Relaxed crystal structures

CaB2S4 (I-4), relaxed in PBE0:
{"group": "I-4", "cell": {"a": 5.786, "c": 7.42}, "sites": [["Ca", "2a", 0, 0, 0], ["B", "2b", 0, 0, 0.5], ["B", "2c", 0, 0.5, 0.25], ["S", "8g", 0.2329, 0.1528, 0.643]]}
